Relaxed structures from a DFT study of CCNH2 adsorbed on Ni/Si-terminated NiSi(111)

They can include metastable forms and reference structures, such as a clean host or a free molecule. Learned potentials proposed many of the starting structures, and made any amorphous part.

A slab (C2H2NNi42Si48), relaxed in rev-vdW-DF2 with the first 51 atoms held:
95
Lattice="12.2077 0 0 -3.6401 9.4845 0 0 0 25" pbc="T T F"
Si 10.925 0.632 6
Si 5.643 3.794 6
Si 0.36 6.955 6
Ni 10.224 2.833 6.214
Ni 4.942 5.995 6.214
Ni -0.341 9.156 6.214
Si 5.426 0.475 6.349
Si 0.144 3.637 6.349
Si 7.069 6.798 6.349
Si 1.746 1.488 6.425
Si 8.671 4.65 6.425
Si 3.389 7.811 6.425
Ni 3.874 2.291 6.56
Ni -1.409 5.453 6.56
Ni 5.516 8.614 6.56
Si 8.455 1.331 6.774
Si 3.172 4.492 6.774
Si -2.11 7.654 6.774
Ni 6.365 2.25 7.511
Ni 1.083 5.412 7.511
Ni 8.008 8.573 7.511
Ni -0.119 1.743 7.78
Ni 6.806 4.905 7.78
Ni 1.523 8.066 7.78
Si 9.998 2.662 8.517
Si 4.716 5.824 8.517
Si -0.567 8.985 8.517
Ni 2.372 1.702 8.731
Ni 9.297 4.863 8.731
Ni 4.015 8.025 8.731
Si 6.102 0.357 8.942
Si 4.499 2.505 8.866
Si 0.82 3.518 8.942
Si -0.783 5.667 8.866
Si 7.745 6.68 8.942
Si 6.142 8.828 8.866
Ni 8.229 1.16 9.077
Ni 2.947 4.321 9.077
Ni -2.336 7.483 9.077
Si 0.603 0.2 9.291
Si 7.528 3.361 9.291
Si 2.246 6.522 9.291
Ni 10.721 1.119 10.028
Ni 5.438 4.28 10.028
Ni 0.156 7.441 10.028
Ni 4.236 0.612 10.296
Ni -1.046 3.773 10.296
Ni 5.879 6.934 10.296
Si 2.147 1.531 11.033
Si 9.072 4.692 11.033
Si 3.789 7.854 11.033
Ni 1.445 3.719 11.215
Ni 6.702 0.57 11.303
Ni 8.343 6.891 11.301
Si 8.855 1.367 11.408
Si 3.585 4.536 11.424
Si -1.701 7.656 11.418
Si 6.842 8.719 11.385
Si 5.147 2.385 11.487
Ni 7.303 3.153 11.544
Si -0.113 5.522 11.501
Ni 0.42 0.016 11.572
Ni 2.016 6.328 11.562
Si -0.318 2.234 11.797
Si 6.584 5.361 11.814
Si 1.333 8.539 11.798
Ni -0.76 9.468 12.528
Ni 4.472 6.325 12.597
Ni 9.686 3.097 12.713
Ni 4.974 8.898 12.695
Ni 3.258 2.644 12.857
Ni -2.003 5.753 12.859
Si 1.243 3.489 13.61
Ni 7.503 8.787 13.552
Ni 5.69 2.629 13.712
Ni 0.408 5.724 13.737
Si 8.187 6.529 13.68
Si 6.461 0.432 13.768
Si 1.006 0.1 13.931
Si 7.773 3.515 13.867
Si 2.524 6.445 13.908
Si 9.629 1.053 13.985
Ni -0.479 1.87 13.995
Si 4.129 4.459 14.042
Ni 6.29 5.164 14.042
Si -1.073 7.582 14.021
Ni 1.124 8.262 14.001
Si 4.11 0.986 14.3
Si -1.079 4.087 14.303
Si 5.873 7.389 14.272
C 8.098 0.15 14.641
C 4.723 8.434 15.376
N 3.926 7.993 16.344
H 3.066 8.494 16.583
H 4.048 7.057 16.726

A slab (C2H2NNi42Si48), relaxed in rev-vdW-DF2 with the first 51 atoms held:
95
Lattice="12.2077 0 0 -3.6401 9.4845 0 0 0 25" pbc="T T F"
Si 10.925 0.632 6
Si 5.643 3.794 6
Si 0.36 6.955 6
Ni 10.224 2.833 6.214
Ni 4.942 5.995 6.214
Ni -0.341 9.156 6.214
Si 5.426 0.475 6.349
Si 0.144 3.637 6.349
Si 7.069 6.798 6.349
Si 1.746 1.488 6.425
Si 8.671 4.65 6.425
Si 3.389 7.811 6.425
Ni 3.874 2.291 6.56
Ni -1.409 5.453 6.56
Ni 5.516 8.614 6.56
Si 8.455 1.331 6.774
Si 3.172 4.492 6.774
Si -2.11 7.654 6.774
Ni 6.365 2.25 7.511
Ni 1.083 5.412 7.511
Ni 8.008 8.573 7.511
Ni -0.119 1.743 7.78
Ni 6.806 4.905 7.78
Ni 1.523 8.066 7.78
Si 9.998 2.662 8.517
Si 4.716 5.824 8.517
Si -0.567 8.985 8.517
Ni 2.372 1.702 8.731
Ni 9.297 4.863 8.731
Ni 4.015 8.025 8.731
Si 6.102 0.357 8.942
Si 4.499 2.505 8.866
Si 0.82 3.518 8.942
Si -0.783 5.667 8.866
Si 7.745 6.68 8.942
Si 6.142 8.828 8.866
Ni 8.229 1.16 9.077
Ni 2.947 4.321 9.077
Ni -2.336 7.483 9.077
Si 0.603 0.2 9.291
Si 7.528 3.361 9.291
Si 2.246 6.522 9.291
Ni 10.721 1.119 10.028
Ni 5.438 4.28 10.028
Ni 0.156 7.441 10.028
Ni 4.236 0.612 10.296
Ni -1.046 3.773 10.296
Ni 5.879 6.934 10.296
Si 2.147 1.531 11.033
Si 9.072 4.692 11.033
Si 3.789 7.854 11.033
Ni 1.433 3.724 11.234
Ni 6.693 0.562 11.347
Ni 8.354 6.885 11.267
Si 8.861 1.365 11.386
Si 3.561 4.507 11.398
Si -1.704 7.642 11.413
Si 6.85 8.712 11.412
Si 5.163 2.387 11.454
Si -0.094 5.529 11.507
Ni 0.397 0.001 11.579
Ni 7.311 3.165 11.573
Ni 2.04 6.354 11.632
Si -0.32 2.221 11.789
Si 6.618 5.374 11.764
Si 1.301 8.541 11.81
Ni 4.478 6.254 12.538
Ni -0.821 9.444 12.528
Ni 9.766 3.134 12.578
Ni 4.976 8.924 12.693
Ni 3.275 2.609 12.815
Ni -1.986 5.756 12.861
Si 1.252 3.419 13.62
Ni 5.744 2.541 13.706
Si 8.185 6.567 13.672
Ni 7.368 8.814 13.669
Ni 0.44 5.675 13.762
Si 0.925 0.032 13.937
Si 6.926 0.609 13.894
Si 7.884 3.317 13.915
Si 9.511 1.185 13.98
Ni -0.507 1.842 13.984
Si 4.208 4.348 14.013
Ni 6.388 5.029 13.95
Ni 1.01 8.239 13.992
Si 4.218 0.942 14.095
Si 5.797 7.262 14.118
Si -1.126 7.549 14.063
Si 2.589 6.164 14.187
Si -1.085 4.061 14.276
C 2.731 8.568 14.813
C 3.32 7.469 15.336
N 4.727 7.486 15.784
H 4.961 8.388 16.224
H 4.925 6.727 16.447

A slab (C2H2NNi42Si48), relaxed in rev-vdW-DF2 with the first 51 atoms held:
95
Lattice="12.2077 0 0 -3.6401 9.4845 0 0 0 25" pbc="T T F"
Si 10.925 0.632 6
Si 5.643 3.794 6
Si 0.36 6.955 6
Ni 10.224 2.833 6.214
Ni 4.942 5.995 6.214
Ni -0.341 9.156 6.214
Si 5.426 0.475 6.349
Si 0.144 3.637 6.349
Si 7.069 6.798 6.349
Si 1.746 1.488 6.425
Si 8.671 4.65 6.425
Si 3.389 7.811 6.425
Ni 3.874 2.291 6.56
Ni -1.409 5.453 6.56
Ni 5.516 8.614 6.56
Si 8.455 1.331 6.774
Si 3.172 4.492 6.774
Si -2.11 7.654 6.774
Ni 6.365 2.25 7.511
Ni 1.083 5.412 7.511
Ni 8.008 8.573 7.511
Ni -0.119 1.743 7.78
Ni 6.806 4.905 7.78
Ni 1.523 8.066 7.78
Si 9.998 2.662 8.517
Si 4.716 5.824 8.517
Si -0.567 8.985 8.517
Ni 2.372 1.702 8.731
Ni 9.297 4.863 8.731
Ni 4.015 8.025 8.731
Si 6.102 0.357 8.942
Si 4.499 2.505 8.866
Si 0.82 3.518 8.942
Si -0.783 5.667 8.866
Si 7.745 6.68 8.942
Si 6.142 8.828 8.866
Ni 8.229 1.16 9.077
Ni 2.947 4.321 9.077
Ni -2.336 7.483 9.077
Si 0.603 0.2 9.291
Si 7.528 3.361 9.291
Si 2.246 6.522 9.291
Ni 10.721 1.119 10.028
Ni 5.438 4.28 10.028
Ni 0.156 7.441 10.028
Ni 4.236 0.612 10.296
Ni -1.046 3.773 10.296
Ni 5.879 6.934 10.296
Si 2.147 1.531 11.033
Si 9.072 4.692 11.033
Si 3.789 7.854 11.033
Ni 6.732 0.559 11.215
Ni 8.356 6.872 11.232
Ni 1.434 3.736 11.252
Si 8.855 1.358 11.422
Si 3.58 4.514 11.408
Si -1.717 7.647 11.409
Si 5.179 2.363 11.467
Si -0.101 5.553 11.454
Si 6.809 8.685 11.477
Ni 0.397 0.008 11.593
Ni 7.307 3.172 11.598
Ni 2.031 6.336 11.588
Si -0.308 2.222 11.738
Si 6.577 5.398 11.797
Si 1.354 8.559 11.791
Ni -0.76 9.423 12.497
Ni 9.727 3.14 12.605
Ni 4.468 6.316 12.56
Ni 3.297 2.585 12.813
Ni -1.981 5.744 12.823
Ni 4.946 8.993 12.906
Si 6.542 0.315 13.641
Si 8.175 6.512 13.627
Ni 5.617 2.513 13.734
Si 1.388 3.502 13.684
Ni 0.468 5.673 13.706
Ni 7.442 8.784 13.71
Si 9.778 1.173 13.94
Ni -0.186 1.745 13.88
Si 7.604 3.369 13.975
Si 4.126 4.396 14.03
Ni 6.277 5.114 14.006
Si 2.59 6.392 13.966
Si -1.007 7.489 14.009
Ni 1.165 8.167 13.976
Si -2.604 9.3 13.983
Si -0.961 4.007 14.136
Si 4.158 0.855 14.265
Si 5.817 7.303 14.268
C 9.103 2.704 14.779
C 9.994 3.59 15.469
N 9.678 4.199 16.604
H 10.266 4.943 16.973
H 8.774 4.036 17.051

A slab (C2H2NNi42Si48), relaxed in rev-vdW-DF2 with the first 51 atoms held:
95
Lattice="12.2077 0 0 -3.6401 9.4845 0 0 0 25" pbc="T T F"
Si 10.925 0.632 6
Si 5.643 3.794 6
Si 0.36 6.955 6
Ni 10.224 2.833 6.214
Ni 4.942 5.995 6.214
Ni -0.341 9.156 6.214
Si 5.426 0.475 6.349
Si 0.144 3.637 6.349
Si 7.069 6.798 6.349
Si 1.746 1.488 6.425
Si 8.671 4.65 6.425
Si 3.389 7.811 6.425
Ni 3.874 2.291 6.56
Ni -1.409 5.453 6.56
Ni 5.516 8.614 6.56
Si 8.455 1.331 6.774
Si 3.172 4.492 6.774
Si -2.11 7.654 6.774
Ni 6.365 2.25 7.511
Ni 1.083 5.412 7.511
Ni 8.008 8.573 7.511
Ni -0.119 1.743 7.78
Ni 6.806 4.905 7.78
Ni 1.523 8.066 7.78
Si 9.998 2.662 8.517
Si 4.716 5.824 8.517
Si -0.567 8.985 8.517
Ni 2.372 1.702 8.731
Ni 9.297 4.863 8.731
Ni 4.015 8.025 8.731
Si 6.102 0.357 8.942
Si 4.499 2.505 8.866
Si 0.82 3.518 8.942
Si -0.783 5.667 8.866
Si 7.745 6.68 8.942
Si 6.142 8.828 8.866
Ni 8.229 1.16 9.077
Ni 2.947 4.321 9.077
Ni -2.336 7.483 9.077
Si 0.603 0.2 9.291
Si 7.528 3.361 9.291
Si 2.246 6.522 9.291
Ni 10.721 1.119 10.028
Ni 5.438 4.28 10.028
Ni 0.156 7.441 10.028
Ni 4.236 0.612 10.296
Ni -1.046 3.773 10.296
Ni 5.879 6.934 10.296
Si 2.147 1.531 11.033
Si 9.072 4.692 11.033
Si 3.789 7.854 11.033
Ni 6.725 0.541 11.218
Ni 8.377 6.882 11.208
Si 8.857 1.317 11.412
Ni 1.403 3.732 11.402
Si 3.557 4.503 11.42
Si -1.698 7.647 11.413
Si 5.186 2.366 11.461
Si -0.096 5.542 11.483
Si 6.814 8.681 11.502
Ni 7.311 3.163 11.571
Ni 2.043 6.345 11.594
Ni -3.254 9.474 11.574
Si -0.344 2.186 11.796
Si 6.642 5.392 11.771
Si 1.313 8.554 11.78
Ni 9.752 3.115 12.506
Ni 4.526 6.308 12.505
Ni -0.811 9.431 12.535
Ni 3.305 2.564 12.8
Ni -2.002 5.771 12.842
Ni 4.92 8.938 12.873
Si 6.533 0.312 13.62
Si 8.201 6.616 13.621
Ni 5.719 2.519 13.709
Ni 0.5 5.688 13.681
Ni 7.347 8.827 13.735
Si 0.918 0.028 13.947
Si 1.365 3.14 13.931
Si 4.289 4.363 13.95
Ni -0.528 1.817 14.012
Si 7.86 3.158 13.952
Ni 6.472 5.01 13.956
Si 2.724 6.688 13.955
Si -1.065 7.539 14.04
Ni 1.096 8.243 13.97
Si 9.476 1.238 14.057
Si -1.062 4.034 14.066
Si 4.16 0.945 14.238
Si 5.831 7.195 14.236
C 2.98 5.156 14.979
C 1.811 4.42 15.312
N 1.145 4.61 16.469
H 0.223 4.196 16.601
H 1.419 5.375 17.083

A slab (C2H2NNi42Si48), relaxed in rev-vdW-DF2 with the first 51 atoms held:
95
Lattice="12.2077 0 0 -3.6401 9.4845 0 0 0 25" pbc="T T F"
Si 10.925 0.632 6
Si 5.643 3.794 6
Si 0.36 6.955 6
Ni 10.224 2.833 6.214
Ni 4.942 5.995 6.214
Ni -0.341 9.156 6.214
Si 5.426 0.475 6.349
Si 0.144 3.637 6.349
Si 7.069 6.798 6.349
Si 1.746 1.488 6.425
Si 8.671 4.65 6.425
Si 3.389 7.811 6.425
Ni 3.874 2.291 6.56
Ni -1.409 5.453 6.56
Ni 5.516 8.614 6.56
Si 8.455 1.331 6.774
Si 3.172 4.492 6.774
Si -2.11 7.654 6.774
Ni 6.365 2.25 7.511
Ni 1.083 5.412 7.511
Ni 8.008 8.573 7.511
Ni -0.119 1.743 7.78
Ni 6.806 4.905 7.78
Ni 1.523 8.066 7.78
Si 9.998 2.662 8.517
Si 4.716 5.824 8.517
Si -0.567 8.985 8.517
Ni 2.372 1.702 8.731
Ni 9.297 4.863 8.731
Ni 4.015 8.025 8.731
Si 6.102 0.357 8.942
Si 4.499 2.505 8.866
Si 0.82 3.518 8.942
Si -0.783 5.667 8.866
Si 7.745 6.68 8.942
Si 6.142 8.828 8.866
Ni 8.229 1.16 9.077
Ni 2.947 4.321 9.077
Ni -2.336 7.483 9.077
Si 0.603 0.2 9.291
Si 7.528 3.361 9.291
Si 2.246 6.522 9.291
Ni 10.721 1.119 10.028
Ni 5.438 4.28 10.028
Ni 0.156 7.441 10.028
Ni 4.236 0.612 10.296
Ni -1.046 3.773 10.296
Ni 5.879 6.934 10.296
Si 2.147 1.531 11.033
Si 9.072 4.692 11.033
Si 3.789 7.854 11.033
Ni 1.436 3.703 11.232
Ni 8.369 6.888 11.228
Ni 6.714 0.573 11.275
Si 8.861 1.355 11.422
Si 3.569 4.506 11.425
Si -1.707 7.648 11.405
Si 5.141 2.377 11.485
Si -0.124 5.527 11.501
Si 6.824 8.693 11.493
Ni 0.393 0.021 11.574
Ni 7.286 3.171 11.587
Ni 2.021 6.31 11.571
Si -0.355 2.227 11.809
Si 6.609 5.392 11.788
Si 1.378 8.528 11.777
Ni -0.701 9.411 12.45
Ni 9.76 3.161 12.549
Ni 4.493 6.307 12.555
Ni 3.211 2.548 12.904
Ni -2.007 5.808 12.868
Ni 4.961 8.944 12.864
Si 1.173 3.575 13.562
Si 8.176 6.584 13.624
Si 6.561 0.234 13.675
Ni 5.715 2.47 13.701
Ni 7.409 8.88 13.725
Si 1.01 0.081 13.847
Ni 0.41 5.724 13.769
Si 7.854 3.197 13.94
Si 2.577 6.395 13.936
Si 4.229 4.416 13.997
Ni 6.426 5.015 13.974
Si -1.085 7.635 14.035
Ni 1.128 8.193 13.989
Si 9.514 1.256 14.058
Ni -0.525 1.95 14.054
Si 4.176 0.886 14.318
Si -1.216 4.15 14.324
Si 5.862 7.246 14.251
C 1.668 1.849 14.372
C 2.741 1.739 15.314
N 2.821 2.411 16.458
H 2.086 3.067 16.729
H 3.673 2.4 17.013
